Relaxed structures: F-43m CdTe(111)B on C2/c VS4(11-1)

8 cells of CdTe(111)B on 2 of VS4(11-1), with [10-1] along [112]; the film is strained by +3.3% and −3.1% in the plane and +0.0% along its normal. The learned potential PET-MAD placed the film on the substrate, for up to three pairs of terminations. DFT then relaxed up to 6 Å on each side of the interface, with the rest of the substrate held and the rest of the film rigid, and the same atoms of each slab alone.

The interface (48 Cd, 128 S, 48 Te and 32 V atoms), relaxed in r2SCAN+rVV10:
256
Lattice="0.3857 9.0158 0 -16.3817 0 0 0 0 56" pbc="T T F"
S -14.682 1.77 6.791
S -6.492 1.77 6.791
S -8.148 4.47 6.796
S 0.043 4.47 6.796
S -11.889 8.752 6.821
S -3.699 8.752 6.821
S -13.208 3.031 7.377
S -5.017 3.031 7.377
S -11.144 5.632 7.435
S -2.953 5.632 7.435
S -9.253 3.146 7.86
S -1.062 3.146 7.86
S -13.353 7.844 7.891
S -8.706 7.788 7.9
S -5.162 7.844 7.891
S -0.515 7.788 7.9
V -13.429 1.054 8.671
V -5.239 1.054 8.671
V -15.205 3.146 8.655
V -7.014 3.146 8.655
V -9.124 5.567 8.662
V -0.933 5.567 8.662
V -10.942 7.631 8.684
V -2.752 7.631 8.684
S -14.898 5.374 9.44
S -11.354 5.406 9.439
S -6.708 5.374 9.44
S -3.163 5.406 9.439
S -11.187 1.031 9.466
S -2.996 1.031 9.466
S -8.907 7.574 9.906
S -0.716 7.574 9.906
S -15.434 1.178 9.957
S -7.243 1.178 9.957
S -13.935 2.432 10.523
S -5.744 2.432 10.523
S -8.152 4.449 10.519
S 0.038 4.449 10.519
S -11.927 8.747 10.54
S -3.736 8.747 10.54
S -10.429 3.006 12.35
S -2.238 3.006 12.35
S -12.85 5.01 12.346
S -4.659 5.01 12.346
S -14.47 7.703 12.336
S -6.28 7.703 12.336
S -11.36 6.271 12.886
S -3.169 6.271 12.886
S -9.267 8.906 12.944
S -1.077 8.906 12.944
S -11.857 2.079 13.428
S -3.667 2.079 13.428
S -15.592 6.423 13.417
S -7.401 6.423 13.417
S -15.4 2.04 13.463
S -7.209 2.04 13.463
V -9.451 1.88 14.21
V -1.26 1.88 14.21
V -11.561 4.316 14.208
V -3.37 4.316 14.208
V -13.339 6.401 14.197
V -5.148 6.401 14.197
V -15.449 8.836 14.196
V -7.258 8.836 14.196
S -9.5 8.676 14.943
S -1.309 8.676 14.943
S -9.308 4.293 14.988
S -1.117 4.293 14.988
S -13.042 8.638 14.978
S -4.852 8.638 14.978
S -15.633 1.81 15.462
S -7.442 1.81 15.462
S -13.54 4.446 15.519
S -5.349 4.446 15.519
S -10.429 3.013 16.07
S -2.239 3.013 16.07
S -12.05 5.707 16.06
S -3.859 5.707 16.06
S -14.471 7.71 16.056
S -6.28 7.71 16.056
S -12.921 1.954 17.96
S -4.73 1.954 17.96
S -8.494 6.273 17.974
S -0.303 6.273 17.974
S -10.915 8.276 17.97
S -2.724 8.276 17.97
S -9.81 0.521 18.511
S -1.619 0.521 18.511
S -15.909 3.157 18.568
S -7.718 3.157 18.568
S -14.042 0.674 19.041
S -5.851 0.674 19.041
S -13.465 5.306 19.087
S -9.922 5.345 19.052
S -5.274 5.306 19.087
S -1.732 5.345 19.052
V -11.79 0.651 19.822
V -3.599 0.651 19.822
V -13.899 3.087 19.82
V -5.709 3.087 19.82
V -15.707 5.146 19.834
V -7.516 5.146 19.834
V -9.626 7.582 19.832
V -1.435 7.582 19.832
S -16.141 2.927 20.567
S -11.493 2.888 20.602
S -7.95 2.927 20.567
S -3.302 2.888 20.602
S -15.564 7.559 20.613
S -7.373 7.559 20.613
S -13.697 5.077 21.086
S -5.507 5.077 21.086
S -11.605 7.712 21.143
S -3.414 7.712 21.143
S -12.922 1.96 21.68
S -4.731 1.96 21.68
S -8.494 6.279 21.694
S -0.303 6.279 21.694
S -10.115 8.973 21.684
S -1.924 8.973 21.684
S -15.193 0.512 23.525
S -6.973 0.526 23.618
S -9.397 2.541 23.619
S -1.27 2.555 23.568
S -11.03 5.236 23.58
S -2.89 5.262 23.6
S -16.142 3.828 24.054
S -7.897 3.825 24.103
S -14.033 6.395 24.242
S -5.876 6.424 24.341
S -11.561 8.577 24.637
S -12.121 3.961 24.709
S -3.972 3.98 24.729
S -3.376 8.599 24.697
S 0.16 8.638 24.661
S -8.006 8.666 24.764
V 0.061 1.891 25.39
V -9.856 3.97 25.448
V -1.695 3.968 25.429
V -11.982 6.385 25.444
V -13.784 8.428 25.404
V -8.071 1.903 25.475
V -3.798 6.408 25.492
V -5.588 8.489 25.508
S -14.038 1.865 26.091
S -5.796 1.902 26.194
S -9.573 6.221 26.199
S -1.379 6.213 26.183
S -14.197 6.247 26.264
S -5.996 6.323 26.387
S -11.777 8.412 26.66
S -3.549 8.423 26.722
S -10.022 2.041 26.814
S -1.858 2.024 26.774
S -15.166 0.581 27.199
S -8.538 3.331 27.299
S -0.349 3.291 27.258
S -10.985 5.297 27.312
S -2.766 5.281 27.316
S -6.893 0.662 27.352
Cd -6.099 5.611 29.111
Cd -14.513 1.264 29.609
Te -12.845 3.429 30.205
Te -0.395 5.811 30.151
Te -4.539 7.786 30.212
Te -8.841 1.17 30.296
Te -4.659 3.48 30.263
Te -12.618 7.95 30.252
Te -8.557 5.724 30.453
Te -0.629 1.296 30.826
Cd -3.463 1.038 31.18
Cd -11.345 5.643 31.294
Cd -2.958 5.627 31.316
Cd -11.422 1.149 31.357
Cd -7.379 3.266 31.413
Cd -15.506 3.755 31.47
Cd -15.334 7.792 31.453
Cd -7.169 8.048 31.47
Te -3.253 1.083 34.05
Te -11.216 5.597 34.105
Te -11.423 1.095 34.185
Te -7.218 3.347 34.217
Te -15.398 3.367 34.238
Te -3.026 5.598 34.151
Te -15.206 7.849 34.248
Te -7.023 7.857 34.249
Cd -14.083 1.036 35.105
Cd -5.892 1.036 35.105
Cd -9.891 3.29 35.105
Cd -1.7 3.29 35.105
Cd -13.89 5.544 35.105
Cd -5.699 5.544 35.105
Cd -9.698 7.798 35.105
Cd -1.507 7.798 35.105
Te -14.132 1.083 37.93
Te -5.941 1.083 37.93
Te -9.94 3.337 37.93
Te -1.749 3.337 37.93
Te -13.939 5.591 37.93
Te -5.748 5.591 37.93
Te -9.747 7.845 37.93
Te -1.556 7.845 37.93
Cd -8.622 1.036 38.872
Cd -0.431 1.036 38.872
Cd -12.621 3.29 38.872
Cd -4.43 3.29 38.872
Cd -8.429 5.544 38.872
Cd -0.238 5.544 38.872
Cd -12.428 7.798 38.872
Cd -4.237 7.798 38.872
Te -8.671 1.083 41.698
Te -0.48 1.083 41.698
Te -12.67 3.337 41.698
Te -4.479 3.337 41.698
Te -8.478 5.591 41.698
Te -0.287 5.591 41.698
Te -12.477 7.845 41.698
Te -4.286 7.845 41.698
Cd -11.352 1.036 42.64
Cd -3.162 1.036 42.64
Cd -15.351 3.29 42.64
Cd -7.16 3.29 42.64
Cd -11.159 5.544 42.64
Cd -2.969 5.544 42.64
Cd -15.159 7.798 42.64
Cd -6.968 7.798 42.64
Te -11.401 1.083 45.466
Te -3.211 1.083 45.466
Te -15.4 3.337 45.466
Te -7.21 3.337 45.466
Te -11.209 5.591 45.466
Te -3.018 5.591 45.466
Te -15.207 7.845 45.466
Te -7.017 7.845 45.466
Cd -14.072 1.046 46.435
Cd -5.885 1.025 46.423
Cd -9.907 3.287 46.44
Cd -1.698 3.286 46.38
Cd -13.883 5.533 46.423
Cd -5.689 5.554 46.435
Cd -9.696 7.794 46.38
Cd -1.523 7.795 46.44
Te -5.653 0.635 49.231
Te -1.638 3.211 49.224
Te -13.65 5.143 49.231
Te -9.636 7.719 49.224
Cd -0.214 0.726 49.269
Cd -8.368 1.075 49.264
Te -13.896 1.197 49.266
Cd -4.53 3.146 49.268
Te -10.07 3.225 49.271
Cd -8.212 5.234 49.269
Cd 0.016 5.582 49.264
Te -5.512 5.705 49.266
Cd -12.528 7.654 49.268
Te -1.686 7.733 49.271

The strained slab of F-43m CdTe(111)B alone (48 Cd and 48 Te atoms), relaxed in r2SCAN+rVV10:
96
Lattice="0.3857 9.0158 0 -16.3817 0 0 0 0 33.6" pbc="T T F"
Cd -5.744 1.395 6.929
Te -8.428 1.072 7.476
Cd -10.039 3.299 7.535
Te -0.193 5.715 7.5
Te -12.646 8.016 7.533
Te -0.573 1.12 7.584
Te -12.736 3.667 7.708
Te -8.617 5.769 7.661
Te -4.309 7.929 7.688
Te -4.399 3.624 7.785
Cd -15.248 7.908 8.709
Cd -3.051 1.186 8.817
Cd -15.888 3.364 8.789
Cd -7.029 3.726 8.846
Cd -2.579 5.839 8.8
Cd -12.319 1.199 8.944
Cd -11.345 5.995 8.87
Cd -6.87 7.741 8.862
Te -11.407 1.138 11.593
Te -3.235 1.132 11.629
Te -15.412 3.384 11.581
Te -7.229 3.384 11.617
Te -3.037 5.646 11.567
Te -11.216 5.651 11.647
Te -15.22 7.89 11.578
Te -7.039 7.893 11.635
Cd -14.091 1.076 12.537
Cd -5.9 1.076 12.537
Cd -9.899 3.33 12.537
Cd -1.708 3.33 12.537
Cd -13.898 5.584 12.537
Cd -5.707 5.584 12.537
Cd -9.706 7.838 12.537
Cd -1.515 7.838 12.537
Te -14.14 1.123 15.363
Te -5.949 1.123 15.363
Te -9.948 3.377 15.363
Te -1.757 3.377 15.363
Te -13.947 5.63 15.363
Te -5.756 5.63 15.363
Te -9.755 7.884 15.363
Te -1.564 7.884 15.363
Cd -8.63 1.076 16.305
Cd -0.439 1.076 16.305
Cd -12.629 3.33 16.305
Cd -4.438 3.33 16.305
Cd -8.437 5.584 16.305
Cd -0.246 5.584 16.305
Cd -12.436 7.838 16.305
Cd -4.245 7.838 16.305
Te -8.679 1.123 19.13
Te -0.489 1.123 19.13
Te -12.678 3.377 19.13
Te -4.487 3.377 19.13
Te -8.486 5.63 19.13
Te -0.296 5.63 19.13
Te -12.485 7.884 19.13
Te -4.295 7.884 19.13
Cd -11.361 1.076 20.072
Cd -3.17 1.076 20.072
Cd -15.36 3.33 20.072
Cd -7.169 3.33 20.072
Cd -11.168 5.584 20.072
Cd -2.977 5.584 20.072
Cd -15.167 7.838 20.072
Cd -6.976 7.838 20.072
Te -11.41 1.123 22.898
Te -3.219 1.123 22.898
Te -15.409 3.377 22.898
Te -7.218 3.377 22.898
Te -11.217 5.63 22.898
Te -3.026 5.63 22.898
Te -15.216 7.884 22.898
Te -7.025 7.884 22.898
Cd -1.706 3.326 23.812
Cd -9.704 7.834 23.812
Cd -14.081 1.086 23.868
Cd -5.893 1.064 23.855
Cd -9.915 3.326 23.873
Cd -13.891 5.572 23.855
Cd -5.697 5.594 23.868
Cd -1.532 7.834 23.873
Te -5.661 0.675 26.663
Cd -0.222 0.765 26.701
Cd -8.376 1.114 26.696
Te -13.904 1.237 26.698
Cd -4.538 3.186 26.7
Te -10.078 3.264 26.703
Te -1.646 3.251 26.656
Te -13.659 5.183 26.663
Cd -8.22 5.273 26.701
Cd 0.008 5.622 26.696
Te -5.52 5.745 26.698
Cd -12.537 7.694 26.7
Te -9.644 7.759 26.656
Te -1.694 7.772 26.703

The interface (48 Cd, 128 S, 48 Te and 32 V atoms), relaxed in r2SCAN+rVV10:
256
Lattice="0.3857 9.0158 0 -16.3817 0 0 0 0 60.48" pbc="T T F"
S -14.682 1.77 7.774
S -6.492 1.77 7.774
S -8.148 4.47 7.78
S 0.043 4.47 7.78
S -11.889 8.752 7.805
S -3.699 8.752 7.805
S -13.208 3.031 8.36
S -5.017 3.031 8.36
S -11.144 5.632 8.419
S -2.953 5.632 8.419
S -9.253 3.146 8.844
S -1.062 3.146 8.844
S -13.353 7.844 8.874
S -8.706 7.788 8.884
S -5.162 7.844 8.874
S -0.515 7.788 8.884
V -15.205 3.146 9.638
V -7.014 3.146 9.638
V -9.124 5.567 9.645
V -0.933 5.567 9.645
V -13.429 1.054 9.654
V -5.239 1.054 9.654
V -10.942 7.631 9.667
V -2.752 7.631 9.667
S -11.187 1.031 10.449
S -2.996 1.031 10.449
S -14.898 5.374 10.424
S -11.354 5.406 10.422
S -6.708 5.374 10.424
S -3.163 5.406 10.422
S -15.434 1.178 10.94
S -7.243 1.178 10.94
S -8.907 7.574 10.889
S -0.716 7.574 10.889
S -13.935 2.432 11.506
S -5.744 2.432 11.506
S -8.152 4.449 11.502
S 0.038 4.449 11.502
S -11.927 8.747 11.523
S -3.736 8.747 11.523
S -10.429 3.006 13.333
S -2.238 3.006 13.333
S -12.85 5.01 13.329
S -4.659 5.01 13.329
S -14.47 7.703 13.319
S -6.28 7.703 13.319
S -11.36 6.271 13.87
S -3.169 6.271 13.87
S -9.267 8.906 13.927
S -1.077 8.906 13.927
S -15.4 2.04 14.446
S -7.209 2.04 14.446
S -11.857 2.079 14.411
S -3.667 2.079 14.411
S -15.592 6.423 14.401
S -7.401 6.423 14.401
V -9.451 1.88 15.193
V -1.26 1.88 15.193
V -11.561 4.316 15.191
V -3.37 4.316 15.191
V -13.339 6.401 15.181
V -5.148 6.401 15.181
V -15.449 8.836 15.179
V -7.258 8.836 15.179
S -9.5 8.676 15.926
S -1.309 8.676 15.926
S -9.308 4.293 15.972
S -1.117 4.293 15.972
S -13.042 8.638 15.961
S -4.852 8.638 15.961
S -15.633 1.81 16.445
S -7.442 1.81 16.445
S -13.54 4.446 16.502
S -5.349 4.446 16.502
S -12.05 5.707 17.043
S -3.859 5.707 17.043
S -14.471 7.71 17.039
S -6.28 7.71 17.039
S -10.429 3.013 17.053
S -2.239 3.013 17.053
S -12.921 1.954 18.943
S -4.73 1.954 18.943
S -8.494 6.273 18.957
S -0.303 6.273 18.957
S -10.915 8.276 18.953
S -2.724 8.276 18.953
S -9.81 0.521 19.494
S -1.619 0.521 19.494
S -15.909 3.157 19.551
S -7.718 3.157 19.551
S -14.042 0.674 20.025
S -5.851 0.674 20.025
S -9.922 5.345 20.035
S -1.732 5.345 20.035
S -13.465 5.306 20.07
S -5.274 5.306 20.07
V -11.79 0.651 20.805
V -3.599 0.651 20.805
V -13.899 3.087 20.803
V -5.709 3.087 20.803
V -15.707 5.146 20.817
V -7.516 5.146 20.817
V -9.626 7.582 20.816
V -1.435 7.582 20.816
S -16.141 2.927 21.55
S -11.493 2.888 21.585
S -7.95 2.927 21.55
S -3.302 2.888 21.585
S -15.564 7.559 21.596
S -7.373 7.559 21.596
S -13.697 5.077 22.069
S -5.507 5.077 22.069
S -11.605 7.712 22.127
S -3.414 7.712 22.127
S -12.922 1.96 22.663
S -4.731 1.96 22.663
S -8.494 6.279 22.677
S -0.303 6.279 22.677
S -10.115 8.973 22.667
S -1.924 8.973 22.667
S -15.173 0.432 24.546
S -6.999 0.511 24.488
S -1.223 2.455 24.499
S -2.838 5.18 24.457
S -9.406 2.535 24.551
S -11.048 5.216 24.567
S -7.893 3.806 25.026
S -16.116 3.721 25.057
S -5.867 6.392 25.135
S -14.038 6.338 25.278
S -3.977 3.904 25.534
S -3.361 8.516 25.55
S 0.149 8.539 25.629
S -11.6 8.556 25.645
S -8.016 8.634 25.638
S -12.111 3.925 25.705
V -1.73 3.856 26.341
V -3.815 6.32 26.319
V -5.588 8.412 26.343
V 0.043 1.769 26.377
V -8.052 1.866 26.373
V -9.832 3.954 26.397
V -13.82 8.383 26.447
V -11.982 6.355 26.453
S -5.764 1.828 27.033
S -1.409 6.092 27.112
S -9.544 6.21 27.145
S -14.105 1.792 27.184
S -6.024 6.218 27.155
S -14.192 6.193 27.299
S -1.957 1.882 27.645
S -3.573 8.313 27.567
S -9.978 2.02 27.743
S -11.785 8.377 27.668
S -6.856 0.595 28.205
S -0.479 3.144 28.228
S -8.472 3.293 28.23
S -2.871 5.166 28.16
S -15.212 0.501 28.282
S -10.919 5.262 28.292
Te -12.855 2.936 30.626
Te -4.692 3.03 30.665
Te -4.573 7.333 30.752
Te -12.758 7.608 30.836
Te -9.061 0.54 30.892
Te -0.556 5.493 30.886
Cd -7.157 2.356 31.772
Cd -4.077 0.654 31.914
Cd -15.231 3.568 31.869
Cd -3.208 5.142 31.913
Cd -12.005 5.2 31.933
Cd -11.679 0.742 31.968
Cd -15.133 7.133 32.145
Cd -6.916 7.84 32.103
Te -3.355 0.633 34.649
Te -15.567 2.904 34.623
Te -7.368 2.87 34.604
Te -11.346 5.13 34.677
Te -3.187 5.115 34.736
Te -11.566 0.667 34.773
Te -7.179 7.341 34.826
Te -15.371 7.453 34.89
Cd -10.005 2.83 35.645
Cd -1.844 2.838 35.642
Cd -1.725 7.322 35.647
Cd -9.899 7.361 35.647
Cd -6.038 0.592 35.651
Cd -14.213 0.671 35.667
Cd -5.838 5.003 35.651
Cd -14.033 5.072 35.655
Te -14.195 0.535 38.474
Te -6.004 0.535 38.474
Te -10.003 2.789 38.474
Te -1.812 2.789 38.474
Te -14.002 5.043 38.474
Te -5.811 5.043 38.474
Te -9.81 7.297 38.474
Te -1.619 7.297 38.474
Cd -8.685 0.488 39.416
Cd -0.494 0.488 39.416
Cd -12.684 2.742 39.416
Cd -4.493 2.742 39.416
Cd -8.492 4.996 39.416
Cd -0.301 4.996 39.416
Cd -12.491 7.25 39.416
Cd -4.3 7.25 39.416
Te -8.734 0.535 42.242
Te -0.543 0.535 42.242
Te -12.733 2.789 42.242
Te -4.542 2.789 42.242
Te -8.541 5.043 42.242
Te -0.351 5.043 42.242
Te -12.54 7.297 42.242
Te -4.35 7.297 42.242
Cd -11.415 0.488 43.183
Cd -3.225 0.488 43.183
Cd -15.414 2.742 43.183
Cd -7.224 2.742 43.183
Cd -11.223 4.996 43.183
Cd -3.032 4.996 43.183
Cd -15.222 7.25 43.183
Cd -7.031 7.25 43.183
Te -11.464 0.535 46.009
Te -3.274 0.535 46.009
Te -15.463 2.789 46.009
Te -7.273 2.789 46.009
Te -11.272 5.043 46.009
Te -3.081 5.043 46.009
Te -15.271 7.297 46.009
Te -7.08 7.297 46.009
Cd -14.146 0.488 46.951
Cd -5.955 0.488 46.951
Cd -9.954 2.742 46.951
Cd -1.763 2.742 46.951
Cd -13.953 4.996 46.951
Cd -5.762 4.996 46.951
Cd -9.761 7.25 46.951
Cd -1.57 7.25 46.951
Te -14.14 0.43 49.724
Te -5.912 0.426 49.72
Te -9.861 2.719 49.721
Te -13.91 4.935 49.72
Te -5.756 4.938 49.724
Te -1.477 7.227 49.721
Cd -12.544 2.6 49.919
Cd -4.16 7.108 49.919
Te -1.735 2.717 50.372
Te -9.733 7.225 50.372
Cd -8.469 0.604 51.012
Cd -4.686 2.655 51.013
Cd -0.086 5.112 51.012
Cd -12.684 7.162 51.013
Cd -0.325 0.261 51.071
Cd -8.323 4.769 51.071
Te -7.163 2.669 52.719
Te -15.161 7.177 52.719

The strained slab of F-43m CdTe(111)B alone (48 Cd and 48 Te atoms), relaxed in r2SCAN+rVV10:
96
Lattice="0.3857 9.0158 0 -16.3817 0 0 0 0 35.84" pbc="T T F"
Te -12.852 2.881 6.915
Te -4.468 7.389 6.915
Te -8.953 0.727 6.973
Te -4.688 3.051 6.958
Te -0.569 5.235 6.973
Te -12.686 7.559 6.959
Cd -11.574 0.672 8.137
Cd -7.117 2.442 8.145
Cd -3.19 5.18 8.137
Cd -15.115 6.95 8.146
Cd -4.044 0.673 8.186
Cd -15.237 3.438 8.177
Cd -12.042 5.181 8.186
Cd -6.853 7.946 8.177
Te -3.348 0.628 10.912
Te -15.559 2.864 10.915
Te -7.37 2.898 10.924
Te -11.346 5.136 10.913
Te -15.368 7.406 10.925
Te -7.175 7.372 10.915
Te -11.555 0.632 10.954
Te -3.171 5.14 10.954
Cd -14.212 0.573 11.859
Cd -6.043 0.575 11.867
Cd -10.049 2.814 11.858
Cd -1.859 2.849 11.858
Cd -14.041 5.083 11.867
Cd -5.828 5.081 11.859
Cd -1.665 7.322 11.858
Cd -9.857 7.357 11.858
Te -14.181 0.514 14.682
Te -5.99 0.514 14.682
Te -9.989 2.768 14.682
Te -1.798 2.768 14.682
Te -13.988 5.022 14.682
Te -5.797 5.022 14.682
Te -9.796 7.276 14.682
Te -1.605 7.276 14.682
Cd -8.671 0.468 15.624
Cd -0.481 0.468 15.624
Cd -12.67 2.722 15.624
Cd -4.48 2.722 15.624
Cd -8.479 4.976 15.624
Cd -0.288 4.976 15.624
Cd -12.478 7.23 15.624
Cd -4.287 7.23 15.624
Te -8.72 0.514 18.45
Te -0.53 0.514 18.45
Te -12.72 2.768 18.45
Te -4.529 2.768 18.45
Te -8.528 5.022 18.45
Te -0.337 5.022 18.45
Te -12.527 7.276 18.45
Te -4.336 7.276 18.45
Cd -11.402 0.468 19.392
Cd -3.211 0.468 19.392
Cd -15.401 2.722 19.392
Cd -7.21 2.722 19.392
Cd -11.209 4.976 19.392
Cd -3.018 4.976 19.392
Cd -15.208 7.23 19.392
Cd -7.017 7.23 19.392
Te -11.451 0.514 22.218
Te -3.26 0.514 22.218
Te -15.45 2.768 22.218
Te -7.259 2.768 22.218
Te -11.258 5.022 22.218
Te -3.067 5.022 22.218
Te -15.257 7.276 22.218
Te -7.066 7.276 22.218
Cd -14.132 0.468 23.16
Cd -5.941 0.468 23.16
Cd -9.94 2.722 23.16
Cd -1.749 2.722 23.16
Cd -13.939 4.976 23.16
Cd -5.748 4.976 23.16
Cd -9.747 7.23 23.16
Cd -1.556 7.23 23.16
Te -14.126 0.409 25.933
Te -5.898 0.406 25.928
Te -9.847 2.699 25.929
Te -13.896 4.914 25.928
Te -5.743 4.917 25.933
Te -1.464 7.206 25.929
Cd -12.53 2.58 26.127
Cd -4.146 7.088 26.127
Te -1.721 2.697 26.58
Te -9.719 7.205 26.58
Cd -8.456 0.583 27.22
Cd -4.672 2.634 27.221
Cd -0.072 5.091 27.22
Cd -12.67 7.142 27.221
Cd -0.311 0.24 27.28
Cd -8.309 4.748 27.28
Te -7.149 2.648 28.927
Te -15.147 7.156 28.927
